Relaxed structures from a DFT study of the fcc Cu(111) / CsCl-type NiAl(110) junction

They can include metastable forms and reference structures, such as a clean host or a free molecule. Learned potentials proposed many of the starting structures, and made any amorphous part.

The stack (40 Al, 81 Cu and 40 Ni atoms), relaxed in r2SCAN under constraints:
161
Lattice="6.8521 0 0 -2.1248 13.2344 0 0 0 32" pbc="T T F"
Cu 5.219 0.293 6.5
Cu 0.804 1.12 6.5
Cu 3.241 1.947 6.5
Cu 5.677 2.774 6.5
Cu 1.262 3.601 6.5
Cu 3.699 4.428 6.5
Cu -0.717 5.255 6.5
Cu 1.72 6.083 6.5
Cu 4.157 6.91 6.5
Cu -0.259 7.737 6.5
Cu 2.178 8.564 6.5
Cu 4.615 9.391 6.5
Cu 0.2 10.218 6.5
Cu 2.636 11.045 6.5
Cu -1.779 11.873 6.5
Cu 0.658 12.7 6.5
Cu 3.78 0.565 8.546
Cu 6.216 1.392 8.546
Cu 1.801 2.219 8.546
Cu 4.238 3.046 8.546
Cu -0.178 3.873 8.546
Cu 2.259 4.701 8.546
Cu 4.696 5.528 8.546
Cu 0.281 6.355 8.546
Cu 2.717 7.182 8.546
Cu 5.154 8.009 8.546
Cu 0.739 8.836 8.546
Cu 3.175 9.664 8.546
Cu -1.24 10.491 8.546
Cu 1.197 11.318 8.546
Cu 3.633 12.145 8.546
Cu -0.782 12.972 8.546
Cu 1.258 7.454 10.543
Cu 1.769 9.944 10.55
Cu 2.344 0.822 10.601
Cu 4.773 1.644 10.606
Cu 0.335 2.475 10.596
Cu 2.759 3.304 10.599
Cu 5.189 4.13 10.608
Cu 0.761 4.957 10.579
Cu 3.22 5.788 10.584
Cu 5.666 6.62 10.586
Cu 3.739 8.28 10.559
Cu -0.675 9.115 10.572
Cu 4.225 10.759 10.575
Cu -0.208 11.592 10.591
Cu 2.223 12.41 10.594
Cu 4.65 13.226 10.603
Cu 2.287 8.539 12.523
Cu 3.332 1.936 12.644
Cu 1.246 3.638 12.646
Cu 1.679 6.102 12.567
Cu 4.156 6.9 12.624
Cu -0.203 7.743 12.606
Cu 4.782 9.348 12.631
Cu 0.409 10.193 12.611
Cu 2.866 10.985 12.598
Cu 5.402 0.243 12.673
Cu 0.917 1.126 12.653
Cu 5.729 2.771 12.668
Cu 3.677 4.421 12.662
Cu -0.751 5.272 12.663
Cu -1.572 11.843 12.677
Cu 0.858 12.681 12.667
Cu 2.317 7.325 14.635
Cu 2.13 9.654 14.65
Cu 2.047 0.442 14.731
Cu 4.358 1.027 14.715
Cu 2.168 2.724 14.682
Cu 2.206 5.028 14.667
Cu 4.541 5.675 14.719
Cu 0.018 6.605 14.732
Cu -0.103 11.355 14.702
Cu 2.221 11.951 14.71
Cu -0.157 1.904 14.774
Cu 4.479 3.326 14.756
Cu -0.084 4.249 14.811
Cu 4.556 8.043 14.812
Cu -0.14 9.017 14.765
Cu 4.424 10.455 14.756
Cu 4.498 12.805 14.841
Al 0.996 2.86 16.839
Al 3.33 4.445 16.79
Al 1.065 7.827 16.764
Al 3.363 9.388 16.802
Ni 1.07 10.3 16.836
Al 1.098 12.759 16.787
Ni 0.955 0.386 16.928
Al 5.546 1.137 16.86
Ni 3.272 1.982 16.852
Ni 5.591 3.628 16.932
Ni 1.053 5.356 16.864
Al 5.636 6.137 16.857
Ni 3.354 6.903 16.856
Al -1.214 11.115 16.86
Ni 3.369 11.861 16.903
Ni -1.21 8.631 16.952
Ni 2.207 8.605 18.842
Ni 4.38 0.322 18.86
Al 2.125 1.184 18.877
Ni -0.151 2.001 18.882
Al 4.421 2.806 18.875
Ni 2.164 3.661 18.851
Al -0.106 4.493 18.875
Ni 4.459 5.287 18.86
Al 2.192 6.135 18.862
Ni -0.073 6.982 18.863
Al 4.48 7.769 18.878
Al -0.054 9.461 18.878
Ni 4.5 10.252 18.875
Al 2.225 11.079 18.869
Ni -0.034 11.941 18.86
Al 4.533 12.742 18.883
Ni 0.966 0.346 20.913
Al 5.543 1.167 20.908
Ni 3.273 1.997 20.919
Al 1.003 2.829 20.908
Ni 5.58 3.65 20.908
Al 3.306 4.478 20.907
Ni 1.035 5.311 20.912
Al 5.611 6.133 20.903
Ni 3.334 6.956 20.916
Al 1.062 7.79 20.907
Ni -1.216 8.616 20.912
Al 3.357 9.436 20.907
Ni 1.085 10.271 20.92
Al -1.189 11.097 20.907
Ni 3.386 11.917 20.913
Al 1.114 12.75 20.91
Ni 4.394 0.344 22.945
Al 2.12 1.171 22.945
Ni -0.154 1.998 22.945
Al 4.424 2.825 22.945
Ni 2.15 3.652 22.945
Al -0.124 4.48 22.945
Ni 4.454 5.307 22.945
Al 2.18 6.134 22.945
Ni -0.094 6.961 22.945
Al 4.484 7.788 22.945
Ni 2.21 8.615 22.945
Al -0.065 9.443 22.945
Ni 4.513 10.27 22.945
Al 2.239 11.097 22.945
Ni -0.035 11.924 22.945
Al 4.543 12.751 22.945
Ni 0.968 0.344 24.983
Al 5.546 1.171 24.983
Ni 3.272 1.998 24.983
Al 0.998 2.825 24.983
Ni 5.576 3.652 24.983
Al 3.302 4.48 24.983
Ni 1.028 5.307 24.983
Al 5.606 6.134 24.983
Ni 3.332 6.961 24.983
Al 1.058 7.788 24.983
Ni -1.217 8.615 24.983
Al 3.361 9.443 24.983
Ni 1.087 10.27 24.983
Al -1.187 11.097 24.983
Ni 3.391 11.924 24.983
Al 1.117 12.751 24.983

The stack (40 Al, 78 Cu and 40 Ni atoms), relaxed in r2SCAN under constraints:
158
Lattice="6.8521 0 0 -2.1248 13.2344 0 0 0 32" pbc="T T F"
Cu 5.219 0.293 6.5
Cu 0.804 1.12 6.5
Cu 3.241 1.947 6.5
Cu 5.677 2.774 6.5
Cu 1.262 3.601 6.5
Cu 3.699 4.428 6.5
Cu -0.717 5.255 6.5
Cu 1.72 6.083 6.5
Cu 4.157 6.91 6.5
Cu -0.259 7.737 6.5
Cu 2.178 8.564 6.5
Cu 4.615 9.391 6.5
Cu 0.2 10.218 6.5
Cu 2.636 11.045 6.5
Cu -1.779 11.873 6.5
Cu 0.658 12.7 6.5
Cu 3.78 0.565 8.546
Cu 6.216 1.392 8.546
Cu 1.801 2.219 8.546
Cu 4.238 3.046 8.546
Cu -0.178 3.873 8.546
Cu 2.259 4.701 8.546
Cu 4.696 5.528 8.546
Cu 0.281 6.355 8.546
Cu 2.717 7.182 8.546
Cu 5.154 8.009 8.546
Cu 0.739 8.836 8.546
Cu 3.175 9.664 8.546
Cu -1.24 10.491 8.546
Cu 1.197 11.318 8.546
Cu 3.633 12.145 8.546
Cu -0.782 12.972 8.546
Cu 5.248 4.128 10.543
Cu 6.751 0.009 10.617
Cu 2.369 0.847 10.588
Cu 4.804 1.645 10.593
Cu 0.406 2.476 10.552
Cu 2.826 3.327 10.561
Cu 0.826 4.955 10.556
Cu 3.256 5.805 10.581
Cu 5.676 6.628 10.578
Cu 1.251 7.432 10.58
Cu 3.693 8.278 10.581
Cu -0.72 9.099 10.593
Cu 1.708 9.921 10.579
Cu 4.156 10.757 10.589
Cu -0.254 11.605 10.603
Cu 2.195 12.42 10.619
Cu -0.604 5.231 12.549
Cu 0.957 1.101 12.632
Cu 3.436 2.037 12.622
Cu 5.901 2.75 12.557
Cu 1.416 3.586 12.603
Cu 3.898 4.436 12.594
Cu 1.796 6.001 12.616
Cu 4.239 6.899 12.644
Cu 2.207 8.463 12.61
Cu 4.658 9.351 12.629
Cu 0.222 10.217 12.62
Cu 2.634 10.988 12.615
Cu -0.187 7.68 12.673
Cu -1.763 11.85 12.653
Cu 0.733 12.774 12.674
Cu 5.307 0.314 12.786
Cu 0.617 2.424 14.64
Cu 0.58 4.994 14.644
Cu 4.983 5.529 14.638
Cu 0.745 8.896 14.638
Cu 3.105 9.417 14.63
Cu 1.026 11.47 14.647
Cu 4.987 2.941 14.726
Cu 2.784 4.03 14.677
Cu 2.766 6.762 14.68
Cu 5.221 7.986 14.725
Cu -1.327 10.448 14.69
Cu 3.42 11.903 14.68
Cu 2.968 1.213 14.779
Cu -1.198 13.001 14.752
Al 6.371 1.322 16.567
Al -0.378 6.377 16.558
Al 1.99 12.938 16.595
Al 1.847 2.988 16.726
Ni -0.422 3.84 16.653
Al 4.142 4.613 16.734
Ni 1.89 5.48 16.736
Al 1.934 7.99 16.668
Al 4.266 9.623 16.748
Ni 1.995 10.457 16.718
Ni 4.096 2.144 16.84
Ni 4.177 7.084 16.775
Ni -0.353 8.846 16.801
Al -0.287 11.324 16.753
Ni 1.827 0.559 16.877
Ni 4.318 12.119 16.856
Ni 5.267 0.525 18.711
Ni 0.687 2.171 18.746
Al 5.299 3.013 18.731
Al 0.729 4.658 18.708
Ni 5.338 5.496 18.709
Al 3.038 6.305 18.75
Ni 0.763 7.136 18.69
Al 5.348 7.96 18.746
Ni 3.069 8.783 18.734
Al 0.821 9.632 18.747
Al 2.987 1.353 18.809
Ni 3.005 3.828 18.767
Ni -1.454 10.454 18.769
Al 3.114 11.272 18.755
Ni 0.872 12.121 18.751
Al -1.429 12.94 18.81
Ni 1.843 0.522 20.829
Al 6.409 1.349 20.784
Ni 4.144 2.194 20.8
Al 1.858 3.004 20.79
Ni -0.407 3.833 20.768
Al 4.177 4.67 20.779
Ni 1.895 5.475 20.776
Al -0.375 6.317 20.768
Ni 4.197 7.144 20.795
Al 1.918 7.96 20.773
Ni -0.35 8.802 20.786
Al 4.228 9.615 20.786
Ni 1.96 10.449 20.788
Al -0.305 11.278 20.793
Ni 4.266 12.092 20.803
Al 2.001 12.937 20.787
Ni 5.265 0.523 22.821
Al 2.991 1.35 22.821
Ni 0.717 2.177 22.821
Al 5.295 3.004 22.821
Ni 3.021 3.832 22.821
Al 0.746 4.659 22.821
Ni 5.324 5.486 22.821
Al 3.05 6.313 22.821
Ni 0.776 7.14 22.821
Al 5.354 7.967 22.821
Ni 3.08 8.795 22.821
Al 0.806 9.622 22.821
Ni -1.468 10.449 22.821
Al 3.11 11.276 22.821
Ni 0.836 12.103 22.821
Al -1.438 12.93 22.821
Ni 1.839 0.523 24.859
Al 6.417 1.35 24.859
Ni 4.143 2.177 24.859
Al 1.869 3.004 24.859
Ni -0.406 3.832 24.859
Al 4.173 4.659 24.859
Ni 1.898 5.486 24.859
Al -0.376 6.313 24.859
Ni 4.202 7.14 24.859
Al 1.928 7.967 24.859
Ni -0.346 8.795 24.859
Al 4.232 9.622 24.859
Ni 1.958 10.449 24.859
Al -0.316 11.276 24.859
Ni 4.262 12.103 24.859
Al 1.988 12.93 24.859

One of the parted halves (80 Cu atoms), relaxed in r2SCAN with the first 32 atoms held:
80
Lattice="6.8521 0 0 -2.1248 13.2344 0 0 0 32" pbc="T T F"
Cu 5.219 0.293 6.5
Cu 0.804 1.12 6.5
Cu 3.241 1.947 6.5
Cu 5.677 2.774 6.5
Cu 1.262 3.601 6.5
Cu 3.699 4.428 6.5
Cu -0.717 5.255 6.5
Cu 1.72 6.083 6.5
Cu 4.157 6.91 6.5
Cu -0.259 7.737 6.5
Cu 2.178 8.564 6.5
Cu 4.615 9.391 6.5
Cu 0.2 10.218 6.5
Cu 2.636 11.045 6.5
Cu -1.779 11.873 6.5
Cu 0.658 12.7 6.5
Cu 3.78 0.565 8.546
Cu 6.216 1.392 8.546
Cu 1.801 2.219 8.546
Cu 4.238 3.046 8.546
Cu -0.178 3.873 8.546
Cu 2.259 4.701 8.546
Cu 4.696 5.528 8.546
Cu 0.281 6.355 8.546
Cu 2.717 7.182 8.546
Cu 5.154 8.009 8.546
Cu 0.739 8.836 8.546
Cu 3.175 9.664 8.546
Cu -1.24 10.491 8.546
Cu 1.197 11.318 8.546
Cu 3.633 12.145 8.546
Cu -0.782 12.972 8.546
Cu 6.756 0.013 10.583
Cu 2.341 0.84 10.583
Cu 4.778 1.667 10.583
Cu 0.362 2.494 10.583
Cu 2.799 3.321 10.583
Cu 5.236 4.148 10.583
Cu 0.821 4.975 10.583
Cu 3.257 5.803 10.583
Cu 5.694 6.63 10.583
Cu 1.279 7.457 10.583
Cu 3.715 8.284 10.583
Cu -0.7 9.111 10.583
Cu 1.737 9.938 10.583
Cu 4.174 10.765 10.583
Cu -0.242 11.593 10.583
Cu 2.195 12.42 10.583
Cu 5.318 0.287 12.621
Cu 0.903 1.114 12.621
Cu 3.339 1.942 12.621
Cu 5.776 2.769 12.621
Cu 1.361 3.596 12.621
Cu 3.797 4.423 12.621
Cu -0.618 5.25 12.621
Cu 1.819 6.077 12.621
Cu 4.256 6.904 12.621
Cu -0.16 7.732 12.621
Cu 2.277 8.559 12.621
Cu 4.714 9.386 12.621
Cu 0.298 10.213 12.621
Cu 2.735 11.04 12.621
Cu -1.68 11.867 12.621
Cu 0.756 12.695 12.621
Cu 3.88 0.563 14.64
Cu 6.316 1.39 14.64
Cu 1.901 2.217 14.64
Cu 4.338 3.044 14.64
Cu -0.078 3.871 14.64
Cu 2.359 4.698 14.64
Cu 4.796 5.526 14.64
Cu 0.38 6.353 14.64
Cu 2.817 7.18 14.64
Cu 5.254 8.007 14.64
Cu 0.838 8.834 14.64
Cu 3.275 9.661 14.64
Cu -1.14 10.488 14.64
Cu 1.297 11.316 14.64
Cu 3.734 12.143 14.64
Cu -0.682 12.97 14.64

One of the parted halves (40 Al and 40 Ni atoms), relaxed in r2SCAN with the first 32 atoms held:
80
Lattice="6.8521 0 0 -2.1248 13.2344 0 0 0 32" pbc="T T F"
Ni 3.668 0.47 22.935
Al 1.394 1.298 22.935
Ni 5.972 2.125 22.935
Al 3.698 2.952 22.935
Ni 1.424 3.779 22.935
Al 6.002 4.606 22.935
Ni 3.728 5.433 22.935
Al 1.454 6.261 22.935
Ni -0.82 7.088 22.935
Al 3.758 7.915 22.935
Ni 1.484 8.742 22.935
Al -0.79 9.569 22.935
Ni 3.788 10.396 22.935
Al 1.514 11.223 22.935
Ni -0.76 12.051 22.935
Al 3.818 12.878 22.935
Ni 0.242 0.47 24.973
Al 4.82 1.298 24.973
Ni 2.546 2.125 24.973
Al 0.272 2.952 24.973
Ni 4.85 3.779 24.973
Al 2.576 4.606 24.973
Ni 0.302 5.433 24.973
Al 4.88 6.261 24.973
Ni 2.606 7.088 24.973
Al 0.332 7.915 24.973
Ni 4.91 8.742 24.973
Al 2.636 9.569 24.973
Ni 0.362 10.396 24.973
Al 4.94 11.223 24.973
Ni 2.666 12.051 24.973
Al 0.392 12.878 24.973
Al 4.82 1.297 16.736
Al 0.272 2.951 16.736
Al 2.576 4.606 16.736
Al 4.88 6.26 16.736
Al 0.332 7.915 16.736
Al 2.636 9.569 16.737
Al 4.94 11.223 16.736
Al 0.392 12.878 16.736
Ni 0.242 0.47 16.935
Ni 2.546 2.125 16.935
Ni 4.85 3.779 16.935
Ni 0.302 5.433 16.935
Ni 2.606 7.088 16.935
Ni 4.91 8.742 16.936
Ni 0.362 10.396 16.935
Ni 2.666 12.05 16.936
Ni 3.668 0.47 18.885
Al 1.394 1.298 18.857
Ni 5.972 2.124 18.885
Al 3.698 2.952 18.857
Ni 1.424 3.779 18.885
Al 6.002 4.606 18.856
Ni 3.728 5.433 18.884
Al 1.454 6.26 18.856
Ni -0.82 7.087 18.884
Al 3.758 7.915 18.857
Ni 1.483 8.741 18.884
Al -0.79 9.569 18.856
Ni 3.789 10.396 18.885
Al 1.514 11.223 18.857
Ni -0.76 12.05 18.885
Al 3.818 12.878 18.857
Ni 0.242 0.47 20.894
Al 4.821 1.297 20.905
Ni 2.546 2.125 20.894
Al 0.272 2.952 20.905
Ni 4.85 3.779 20.894
Al 2.576 4.606 20.905
Ni 0.302 5.434 20.894
Al 4.88 6.26 20.905
Ni 2.606 7.088 20.894
Al 0.332 7.915 20.905
Ni 4.91 8.742 20.894
Al 2.636 9.569 20.905
Ni 0.362 10.396 20.894
Al 4.94 11.223 20.905
Ni 2.666 12.05 20.894
Al 0.392 12.877 20.905
